Relaxed crystal structures

Sr8Sn2Se3S (C2/m), relaxed in r2SCAN:
{"group": "C2/m", "cell": {"a": 14.07, "b": 10.056, "c": 9.921, "beta": 134.69}, "sites": [["Sr", "4i", 0.0663, 0, 0.7611], ["Sr", "4i", 0.4362, 0, 0.1357], ["Sr", "8j", 0.2451, 0.3174, 0.6897], ["Sn", "4i", 0.2495, 0, 0.6253], ["Se", "2a", 0, 0, 0], ["Se", "4e", 0.25, 0.25, 0], ["S", "2d", 0, 0.5, 0.5]]}

Sr4SnTe2 (I-42d), no spin, relaxed in r2SCAN:
{"group": "I-42d", "cell": {"a": 10.028, "c": 10.153}, "sites": [["Sr", "16e", 0.8168, 0.0642, 0.7027], ["Sn", "4a", 0, 0, 0], ["Te", "8d", 0.3916, 0.25, 0.125]]}

Sr3Sn2Se2S3 (R-3m), relaxed in r2SCAN:
{"group": "R-3m", "cell": {"a": 4.297, "c": 52.173}, "sites": [["S", "3a", 0, 0, 0], ["Sr", "6c", 0, 0, 0.0955], ["Se", "6c", 0, 0, 0.2022], ["Sn", "6c", 0, 0, 0.3025], ["S", "6c", 0, 0, 0.3961], ["Sr", "3b", 0, 0, 0.5]]}

NaSr3SnSe3 (I-43m), relaxed in r2SCAN:
{"group": "I-43m", "cell": {"a": 12.545}, "sites": [["Sn", "8c", 0.0829, 0.0829, 0.0829], ["Na", "8c", 0.8433, 0.8433, 0.8433], ["Sr", "24g", 0.1196, 0.1196, 0.3746], ["Se", "24g", 0.8692, 0.8692, 0.617]]}

NaSr4SnSe4 (P-4), relaxed in r2SCAN:
{"group": "P-4", "cell": {"a": 14.039, "c": 6.267}, "sites": [["Sn", "4h", 0.099, 0.0329, 0.1698], ["Na", "4h", 0.183, 0.0613, 0.6892], ["Sr", "4h", 0.3514, 0.9454, 0.234], ["Sr", "4h", 0.2538, 0.7538, 0.7634], ["Sr", "4h", 0.5524, 0.8499, 0.7389], ["Sr", "4h", 0.4525, 0.6499, 0.2512], ["Se", "4h", 0.3545, 0.9489, 0.7334], ["Se", "4h", 0.2549, 0.7478, 0.2639], ["Se", "4h", 0.5558, 0.8515, 0.2388], ["Se", "4h", 0.4507, 0.6507, 0.7516]]}

NaSr4SnSe4 (I-4), relaxed in r2SCAN:
{"group": "I-4", "cell": {"a": 14.044, "c": 25.092}, "sites": [["Sn", "8g", 0.0999, 0.0319, 0.1691], ["Sn", "8g", 0.0315, 0.9, 0.0857], ["Na", "8g", 0.1824, 0.0598, 0.0474], ["Na", "8g", 0.0654, 0.8125, 0.2041], ["Sr", "8g", 0.3523, 0.9438, 0.1862], ["Sr", "8g", 0.9447, 0.6469, 0.0642], ["Sr", "8g", 0.2552, 0.7525, 0.0672], ["Sr", "8g", 0.7556, 0.749, 0.1828], ["Sr", "8g", 0.5528, 0.8498, 0.0619], ["Sr", "8g", 0.8502, 0.4485, 0.1882], ["Sr", "8g", 0.4555, 0.6423, 0.1875], ["Sr", "8g", 0.6512, 0.5483, 0.0606], ["Se", "8g", 0.3543, 0.9487, 0.061], ["Se", "8g", 0.9485, 0.645, 0.1873], ["Se", "8g", 0.2618, 0.7439, 0.1923], ["Se", "8g", 0.7489, 0.7472, 0.0575], ["Se", "8g", 0.5546, 0.8499, 0.1884], ["Se", "8g", 0.8518, 0.4433, 0.0628], ["Se", "8g", 0.4514, 0.6502, 0.0637], ["Se", "8g", 0.6546, 0.5524, 0.1826]]}

NaSr4SnSe4 (I-4), relaxed in r2SCANh:
{"group": "I-4", "cell": {"a": 14.042, "c": 25.051}, "sites": [["Sn", "8g", 0.0996, 0.0316, 0.1693], ["Sn", "8g", 0.0314, 0.9003, 0.086], ["Na", "8g", 0.1823, 0.0596, 0.0473], ["Na", "8g", 0.0654, 0.8121, 0.2041], ["Sr", "8g", 0.3524, 0.9436, 0.1861], ["Sr", "8g", 0.9445, 0.6465, 0.0642], ["Sr", "8g", 0.2557, 0.7523, 0.0673], ["Sr", "8g", 0.7557, 0.749, 0.1826], ["Sr", "8g", 0.5532, 0.85, 0.062], ["Sr", "8g", 0.8503, 0.4482, 0.1883], ["Sr", "8g", 0.4557, 0.6422, 0.1877], ["Sr", "8g", 0.6513, 0.548, 0.0606], ["Se", "8g", 0.3543, 0.9486, 0.0611], ["Se", "8g", 0.9485, 0.6449, 0.1873], ["Se", "8g", 0.2621, 0.744, 0.1926], ["Se", "8g", 0.7493, 0.7471, 0.0572], ["Se", "8g", 0.5547, 0.8503, 0.1883], ["Se", "8g", 0.852, 0.443, 0.0628], ["Se", "8g", 0.4518, 0.6502, 0.0638], ["Se", "8g", 0.6549, 0.5526, 0.1826]]}

Ca3Sn2As2Se2 (P-3m1), relaxed in r2SCAN:
{"group": "P-3m1", "cell": {"a": 4.18, "c": 15.625}, "sites": [["Ca", "1a", 0, 0, 0], ["Se", "2d", "1/3", "2/3", 0.11], ["Ca", "2d", "1/3", "2/3", 0.7805], ["As", "2c", 0, 0, 0.3369], ["Sn", "2d", "1/3", "2/3", 0.4257]]}

NaSr4SnSe3S (Pmmn), relaxed in r2SCAN:
{"group": "Pmmn", "origin": 2, "cell": {"a": 8.73, "b": 8.868, "c": 31.349}, "sites": [["Sn", "4e", 0.25, 0.4189, 0.9826], ["Sn", "4f", 0.4242, 0.25, 0.9184], ["Na", "4f", 0.5466, 0.25, 0.0222], ["Na", "4e", 0.25, 0.5572, 0.8837], ["S", "4f", 0.493, 0.25, 0.1073], ["Sr", "4e", 0.25, 0.4725, 0.0984], ["Se", "4e", 0.25, 0.509, 0.1969], ["Sr", "4f", 0.5051, 0.25, 0.2007], ["Se", "4f", 0.4974, 0.25, 0.3001], ["Sr", "4e", 0.25, 0.5017, 0.2988], ["Se", "4e", 0.25, 0.5007, 0.3994], ["Sr", "4f", 0.4995, 0.25, 0.3999], ["Se", "4f", 0.4997, 0.25, 0.5001], ["Sr", "4e", 0.25, 0.5003, 0.4999], ["Se", "4e", 0.25, 0.5003, 0.6001], ["Sr", "4f", 0.4996, 0.25, 0.6003], ["Se", "4f", 0.4991, 0.25, 0.7009], ["Sr", "4e", 0.25, 0.5015, 0.7007], ["S", "4e", 0.25, 0.5027, 0.7958], ["Sr", "4f", 0.484, 0.25, 0.8001]]}

KNaSr8Sn2Se6S2 (Pmmn), relaxed in r2SCAN:
{"group": "Pmmn", "origin": 2, "cell": {"a": 8.72, "b": 8.925, "c": 32.239}, "sites": [["Sn", "4e", 0.25, 0.4134, 0.9697], ["Sn", "4f", 0.4265, 0.25, 0.9072], ["K", "4f", 0.5452, 0.25, 0.0248], ["Na", "4e", 0.25, 0.5573, 0.8741], ["S", "4f", 0.4872, 0.25, 0.1181], ["Sr", "4e", 0.25, 0.4758, 0.1124], ["Se", "4e", 0.25, 0.5097, 0.2064], ["Sr", "4f", 0.5056, 0.25, 0.2091], ["Se", "4f", 0.4974, 0.25, 0.3057], ["Sr", "4e", 0.25, 0.5018, 0.3048], ["Se", "4e", 0.25, 0.5008, 0.4024], ["Sr", "4f", 0.4995, 0.25, 0.4027], ["Se", "4f", 0.4997, 0.25, 0.5001], ["Sr", "4e", 0.25, 0.5003, 0.4999], ["Se", "4e", 0.25, 0.5004, 0.5974], ["Sr", "4f", 0.4994, 0.25, 0.5975], ["Se", "4f", 0.4987, 0.25, 0.6952], ["Sr", "4e", 0.25, 0.5017, 0.6951], ["S", "4e", 0.25, 0.5033, 0.7878], ["Sr", "4f", 0.4828, 0.25, 0.7917]]}

NaSr4SnSe2S2 (P2/c), relaxed in r2SCAN:
{"group": "P2/c", "cell": {"a": 15.761, "b": 12.395, "c": 12.329, "beta": 102}, "sites": [["Sn", "4g", 0.0682, 0.21, 0.3525], ["Sn", "4g", 0.0666, 0.0452, 0.1815], ["Na", "4g", 0.125, 0.2902, 0.122], ["Na", "4g", 0.1246, 0.9559, 0.4321], ["S", "4g", 0.0996, 0.5141, 0.141], ["S", "4g", 0.1036, 0.7369, 0.3924], ["Sr", "4g", 0.0934, 0.5006, 0.391], ["Sr", "4g", 0.0888, 0.7517, 0.1519], ["S", "4g", 0.3045, 0.254, 0.1959], ["S", "4g", 0.3034, 0.9952, 0.4532], ["Se", "4g", 0.2924, 0.7591, 0.1913], ["Se", "4g", 0.2958, 0.4938, 0.4449], ["Sr", "4g", 0.3007, 0.0103, 0.2019], ["Sr", "4g", 0.2984, 0.2386, 0.4389], ["Sr", "4g", 0.2949, 0.502, 0.1947], ["Sr", "4g", 0.2976, 0.751, 0.4487], ["Sr", "2d", 0.5, 0, 0], ["Sr", "2b", 0.5, 0.5, 0], ["Se", "4g", 0.5009, 0.25, -0.0003], ["Se", "2f", 0.5, 0.0035, 0.25], ["Sr", "2f", 0.5, 0.2552, 0.25], ["Se", "2f", 0.5, 0.5048, 0.25], ["Sr", "2f", 0.5, 0.753, 0.25]]}

NaSr4SnSe2S2 (Pmmn), relaxed in r2SCAN:
{"group": "Pmmn", "origin": 2, "cell": {"a": 8.655, "b": 8.786, "c": 31.163}, "sites": [["Sn", "4e", 0.25, 0.4203, 0.9824], ["Sn", "4f", 0.4255, 0.25, 0.9179], ["Na", "4f", 0.5467, 0.25, 0.023], ["Na", "4e", 0.25, 0.5563, 0.8822], ["S", "4f", 0.4933, 0.25, 0.1087], ["Sr", "4e", 0.25, 0.4747, 0.0996], ["Se", "4e", 0.25, 0.5088, 0.1991], ["Sr", "4f", 0.5043, 0.25, 0.2027], ["Se", "4f", 0.4968, 0.25, 0.303], ["Sr", "4e", 0.25, 0.5016, 0.3028], ["S", "4e", 0.25, 0.5007, 0.4018], ["Sr", "4f", 0.4937, 0.25, 0.4033], ["S", "4f", 0.4997, 0.25, 0.5001], ["Sr", "4e", 0.25, 0.5003, 0.4988], ["Se", "4e", 0.25, 0.5003, 0.5978], ["Sr", "4f", 0.5054, 0.25, 0.597], ["Se", "4f", 0.4998, 0.25, 0.6979], ["Sr", "4e", 0.25, 0.5015, 0.698], ["S", "4e", 0.25, 0.5026, 0.7937], ["Sr", "4f", 0.4848, 0.25, 0.7979]]}

NaSr4SnSe2S2 (P-42m), relaxed in r2SCAN:
{"group": "P-42m", "cell": {"a": 6.167, "c": 30.908}, "sites": [["Sn", "4n", 0.1739, 0.1739, 0.0325], ["Na", "4n", 0.3013, 0.3013, 0.9369], ["Sr", "4n", 0.2395, 0.2395, 0.1499], ["S", "4n", 0.2608, 0.2608, 0.8481], ["Se", "4n", 0.2466, 0.2466, 0.2495], ["Sr", "4n", 0.2532, 0.2532, 0.75], ["Sr", "4n", 0.2492, 0.2492, 0.3496], ["S", "4n", 0.251, 0.251, 0.6507], ["Se", "4n", 0.2498, 0.2498, 0.4498], ["Sr", "4n", 0.2502, 0.2502, 0.5521]]}
